Relaxed structures from a DFT study of a free-standing 0.95 nm thick (111) film of Ag (Fm-3m); 4 atomic layers

They can include metastable forms, forms that only their symmetry keeps from distorting, and reference structures, such as a clean host or a free molecule. Many lattices were held, and may come from another functional.

A film (4 Ag atoms), relaxed in r2SCAN:
4
Lattice="2.9027 0 0 1.4514 2.5138 0 0 0 22.1" pbc="T T F"
Ag 0 0 7.525
Ag 2.903 1.676 9.882
Ag 1.451 0.838 12.218
Ag 0 0 14.575
